Relaxed structures from a DFT study of a free-standing (112) film of 8 cation layers cut from tetragonal (P42/nmc) Hf0.5Zr0.5O2; indexed on a 3.6 × 3.6 × 5.2 Å cell, Hf and Zr in alternate planes, with 3 HCl taken up on each face per 37 Å² cell

They can include metastable forms, forms that only their symmetry keeps from distorting, and reference structures, such as a clean host or a free molecule. Many lattices were held, and may come from another functional. Learned potentials proposed many of the starting structures, and made any amorphous part.

A film (6 Cl, 6 H, 8 Hf, 32 O and 8 Zr atoms), relaxed in r2SCAN+rVV10:
60
Lattice="5.0625 0 0 0 7.2434 0 0 0 33" pbc="T T F"
Cl 4.407 1.758 7.013
H 0.109 2.764 7.395
H 0.909 0.574 7.792
Cl 1.586 4.159 7.86
H 1.611 6.394 7.922
O 1.667 0.092 8.192
Cl 3.968 5.741 9.328
O 1.024 2.128 10.041
O 3.471 2.264 10.241
Zr 2.244 0.502 10.294
Hf 2.195 3.879 10.272
O 1.455 5.841 10.623
Hf 4.81 2.182 11.734
O 3.686 0.194 11.782
O 3.599 4.228 11.937
O 1.05 3.762 12.005
Zr 5.046 5.822 12.044
O 1.151 0.66 12.153
O 3.91 2.072 13.577
O 1.34 5.766 13.597
Hf 2.519 0.458 13.816
Zr 2.516 4.045 13.789
O 3.858 6.03 13.934
O 1.498 2.326 14.183
O 3.812 3.93 15.393
O 1.257 0.232 15.471
Zr 5.05 2.261 15.578
Hf 5.039 5.895 15.62
O 3.765 0.623 15.724
O 1.267 4.299 15.748
O 3.798 5.713 17.25
O 1.233 2.148 17.274
Zr 2.519 0.508 17.421
Hf 2.506 4.118 17.379
O 3.787 2.536 17.53
O 1.282 6.081 17.606
O 4.031 0.441 18.814
O 1.328 3.982 19.067
Hf 5.05 2.312 19.182
Zr 5.048 5.965 19.211
O 1.382 0.7 19.42
O 3.873 4.246 19.403
O 3.687 2.106 20.846
Zr 2.516 4.191 20.957
O 3.581 6.25 20.994
O 1.068 5.786 21.06
O 1.161 2.575 21.221
Hf 2.28 0.588 21.264
O 3.992 4.17 22.373
Zr 4.777 2.265 22.706
Hf 4.727 6.133 22.726
O 0.942 0.504 22.759
O 3.556 0.641 22.959
Cl 1.443 4.283 23.668
O 4.206 2.685 24.806
H 4.152 3.628 25.072
Cl 4.123 5.86 25.142
H 3.448 2.207 25.21
H 2.643 0.018 25.603
Cl 1.884 1.025 25.987

A film (6 Cl, 6 H, 8 Hf, 32 O and 8 Zr atoms), relaxed in r2SCAN+rVV10:
60
Lattice="5.0625 0 0 0 7.2434 0 0 0 31.2" pbc="T T F"
Cl 3.339 3.85 7.011
H 4.545 0.424 7.121
H 3.691 1.802 7.146
Cl 1.169 6.644 7.099
O 3.696 0.853 7.419
H 4.649 5.801 8.252
Cl 0.967 2.33 8.472
O 4.039 5.806 9.031
Zr 2.611 0.338 9.227
Hf 2.677 4.085 9.379
O 3.461 2.23 9.75
O 1.636 5.83 9.751
O 3.785 0.149 10.998
O 1.296 3.724 10.984
O 1.281 0.677 11.104
Hf 4.981 2.213 11.106
Zr 0.094 5.868 11.075
O 3.822 4.269 11.172
O 3.773 2.105 12.717
O 1.328 5.76 12.697
Hf 2.528 0.419 12.853
Zr 2.513 4.04 12.886
O 1.277 2.355 13.107
O 3.816 6.023 13.105
O 1.263 0.264 14.522
O 3.804 3.91 14.534
Zr 5.052 2.267 14.717
Hf 5.057 5.901 14.719
O 3.783 0.635 14.843
O 1.285 4.282 14.83
O 1.252 2.143 16.355
O 3.812 5.741 16.368
Zr 2.52 0.508 16.484
Hf 2.526 4.119 16.481
O 3.794 2.511 16.681
O 1.27 6.109 16.668
O 3.807 0.42 18.096
O 1.286 3.996 18.097
Hf 5.058 2.359 18.348
Zr 5.043 5.981 18.314
O 1.242 0.675 18.482
O 3.859 4.264 18.501
O 1.285 5.755 20.028
Hf 2.449 0.569 20.095
O 3.814 2.102 20.094
Zr 2.624 4.159 20.125
O 1.257 2.63 20.205
O 3.82 6.296 20.221
O 4.169 4.191 21.447
O 0.93 0.549 21.451
Hf 0.142 5.94 21.822
Zr 0.082 2.443 21.974
O 1.508 4.22 22.169
Cl 3.499 0.459 22.73
H 2.117 4.226 22.948
O 1.163 1.934 23.786
H 1.159 0.985 24.059
H 2.013 2.364 24.081
Cl 3.696 3.39 24.104
Cl 0.805 6.179 24.189

A film (6 Cl, 6 H, 8 Hf, 32 O and 8 Zr atoms), relaxed in r2SCAN+rVV10:
60
Lattice="5.0625 0 0 0 7.2434 0 0 0 31.9" pbc="T T F"
H 3.273 0.476 6.978
Cl 3.403 3.861 7.349
H 3.71 1.895 7.547
Cl 1.335 6.59 7.498
O 3.664 0.921 7.747
H 4.648 5.848 8.603
Cl 0.979 2.34 8.808
O 4.054 5.825 9.388
Zr 2.607 0.343 9.595
Hf 2.686 4.094 9.722
O 3.488 2.232 10.067
O 1.655 5.824 10.149
O 1.322 3.706 11.34
O 3.809 0.168 11.363
O 1.303 0.689 11.448
Hf 4.988 2.213 11.445
Zr 0.094 5.871 11.44
O 3.838 4.262 11.509
O 3.787 2.115 13.063
O 1.338 5.76 13.054
Hf 2.542 0.424 13.21
Zr 2.523 4.034 13.23
O 3.828 6.014 13.449
O 1.296 2.346 13.466
O 1.268 0.261 14.876
O 3.812 3.907 14.884
Zr 5.061 2.264 15.067
Hf 0.008 5.892 15.066
O 3.784 0.633 15.18
O 1.292 4.271 15.18
O 1.254 2.132 16.716
O 3.824 5.738 16.715
Zr 2.532 0.498 16.832
Hf 2.541 4.116 16.827
O 3.801 2.504 17.023
O 1.284 6.098 17.013
O 3.836 0.418 18.428
O 1.306 3.993 18.45
Hf 0.016 2.342 18.685
Zr 5.059 5.974 18.667
O 1.265 0.652 18.832
O 3.879 4.25 18.843
O 3.842 2.076 20.447
O 1.312 5.749 20.388
Hf 2.462 0.555 20.452
O 1.286 2.597 20.535
Zr 2.631 4.139 20.455
O 3.859 6.305 20.559
O 4.196 4.184 21.742
O 0.965 0.534 21.833
Hf 0.16 5.917 22.175
Zr 0.084 2.424 22.302
O 1.53 4.186 22.506
Cl 3.519 0.433 23.09
H 2.124 4.164 23.292
O 1.137 1.848 24.153
H 1.185 0.874 24.353
Cl 3.875 3.434 24.397
Cl 0.883 6.153 24.547
H 0.745 2.292 24.922

A film (6 Cl, 6 H, 8 Hf, 32 O and 8 Zr atoms), relaxed in r2SCAN+rVV10:
60
Lattice="5.0625 0 0 0 7.2434 0 0 0 32" pbc="T T F"
H 2.405 6.956 6.992
H 3.104 1.176 7.134
Cl 3.427 3.184 7.378
O 3.055 0.249 7.483
Cl 1.116 5.125 7.559
H 4.621 5.561 8.615
Cl 0.491 1.219 8.839
O 3.959 5.633 9.368
Hf 2.481 4.045 9.53
Zr 2.667 0.248 9.665
O 3.161 2.188 10.139
O 1.667 5.863 10.254
O 0.813 3.655 10.672
O 3.843 0.083 11.375
Hf 4.833 2.113 11.443
Zr 0.019 5.643 11.4
O 1.261 0.67 11.623
O 3.548 4.206 11.572
Hf 2.521 0.263 13.143
O 3.558 2.024 13.115
O 1.236 5.597 13.058
O 0.936 2.708 13.266
Zr 2.569 3.99 13.393
O 3.759 5.911 13.535
O 1.282 0.355 14.754
O 3.782 3.797 15.035
Zr 0.071 2.252 15.073
Hf 0.057 5.938 15.082
O 3.892 0.605 15.325
O 1.306 4.298 15.297
O 1.361 2.166 16.675
O 3.834 5.718 16.704
Zr 2.6 0.519 16.926
Hf 2.59 4.076 16.918
O 1.245 6.222 16.964
O 3.813 2.415 17.246
O 1.227 4.107 18.462
Zr 0.036 6.028 18.608
O 3.461 0.06 18.734
O 1.023 0.748 18.885
Hf 5.052 2.512 18.856
O 3.768 4.416 18.943
O 3.794 2.099 20.377
O 1.016 5.811 20.427
Hf 2.301 0.658 20.556
O 1.312 2.689 20.624
Zr 2.548 4.373 20.6
O 3.342 6.358 21.328
O 4.195 4.151 21.748
O 0.629 0.583 21.861
Zr 0.132 2.524 22.334
Hf 5.01 5.971 22.47
O 1.426 4.382 22.631
Cl 3.019 1.546 23.161
H 2.089 4.456 23.383
Cl 3.64 4.903 24.437
O 0.515 2.528 24.518
Cl 0.891 6.837 24.624
H 0.567 1.601 24.867
H 4.928 3.064 25.008

A film (6 Cl, 6 H, 8 Hf, 32 O and 8 Zr atoms), relaxed in r2SCAN+rVV10:
60
Lattice="5.0625 0 0 0 7.2434 0 0 0 31.8" pbc="T T F"
H 1.753 0.038 7.014
Cl 1.856 3.92 7.329
Cl 3.828 0.988 7.541
H 1.409 5.876 7.617
O 1.42 6.847 7.814
H 0.334 1.928 8.644
Cl 4.363 4.916 8.958
O 0.946 2.01 9.416
Zr 2.465 0.381 9.627
Hf 2.236 3.832 9.764
O 3.355 2.226 10.065
O 1.744 5.791 10.264
O 4.167 0.043 10.767
Hf 4.88 2.03 11.359
O 1.118 3.649 11.531
Zr 5.023 5.628 11.476
O 3.672 4.067 11.643
O 1.523 0.8 11.658
O 4.076 1.58 13.131
O 1.168 5.803 13.139
Zr 2.445 4.135 13.335
O 3.703 6.068 13.303
Hf 2.362 0.418 13.474
O 1.616 2.363 13.946
O 4.199 3.875 14.483
Hf 4.926 5.805 14.996
Zr 4.919 2.082 15.113
O 1.12 0.227 15.186
O 1.663 4.713 15.328
O 3.654 0.406 15.36
O 1.121 2.369 16.772
O 4.193 5.301 16.801
O 3.652 2.547 16.939
Zr 2.39 0.691 17.018
Hf 2.394 4.211 17.132
O 1.67 6.143 17.645
O 4.164 0.411 18.168
Hf 4.895 2.351 18.651
O 1.17 3.953 18.833
Zr 4.971 5.876 18.791
O 1.564 1.211 19
O 3.699 4.199 18.984
O 4.072 1.945 20.475
O 1.155 5.979 20.471
Zr 2.49 4.393 20.643
O 3.658 6.368 20.578
Hf 2.342 0.731 20.777
O 1.667 2.73 21.388
O 4.344 4.226 21.788
O 0.825 0.55 22.086
Hf 4.78 6.166 22.354
Zr 4.969 2.382 22.476
O 3.476 0.732 22.715
Cl 1.918 5.165 23.13
H 2.873 0.771 23.491
O 3.854 3.097 24.22
H 2.929 2.807 24.451
Cl 1.303 1.875 24.612
H 4.024 3.986 24.601
Cl 4.489 6.038 24.786

A film (6 Cl, 6 H, 8 Hf, 32 O and 8 Zr atoms), relaxed in r2SCAN+rVV10:
60
Lattice="5.0625 0 0 0 7.2434 0 0 0 31.4" pbc="T T F"
Cl 1.961 3.975 6.977
Cl 3.84 0.9 7.155
H 1.499 6.028 7.161
H 0.404 7.207 7.311
O 1.329 6.917 7.542
H 0.342 1.998 8.274
Cl 4.453 4.852 8.633
O 0.947 2.04 9.05
Zr 2.439 0.39 9.289
Hf 2.251 3.848 9.407
O 3.359 2.223 9.679
O 1.817 5.789 9.974
O 4.202 0.043 10.374
Hf 4.876 2.041 10.989
Zr 5.024 5.623 11.118
O 1.131 3.647 11.184
O 1.543 0.824 11.291
O 3.692 4.037 11.295
O 4.097 1.561 12.766
O 1.168 5.815 12.782
O 3.703 6.062 12.93
Zr 2.443 4.138 12.974
Hf 2.366 0.42 13.115
O 1.633 2.361 13.596
O 4.206 3.872 14.117
Hf 4.927 5.804 14.632
Zr 4.923 2.08 14.748
O 1.123 0.225 14.828
O 3.655 0.4 14.993
O 1.668 4.715 14.965
O 1.123 2.369 16.41
O 4.199 5.297 16.438
O 3.654 2.544 16.574
Zr 2.392 0.689 16.656
Hf 2.397 4.208 16.77
O 1.675 6.14 17.284
O 4.167 0.408 17.804
Hf 4.898 2.348 18.288
Zr 4.975 5.873 18.428
O 1.173 3.95 18.472
O 1.568 1.208 18.637
O 3.701 4.196 18.622
O 4.076 1.942 20.112
O 1.159 5.975 20.11
O 3.662 6.365 20.216
Zr 2.494 4.39 20.284
Hf 2.346 0.729 20.414
O 1.671 2.727 21.027
O 4.347 4.223 21.427
O 0.828 0.547 21.724
Hf 4.784 6.164 21.992
Zr 4.972 2.378 22.115
O 3.48 0.728 22.352
Cl 1.922 5.162 22.77
H 2.877 0.768 23.129
O 3.859 3.093 23.861
H 2.933 2.804 24.09
Cl 1.308 1.87 24.249
H 4.029 3.983 24.24
Cl 4.493 6.035 24.423
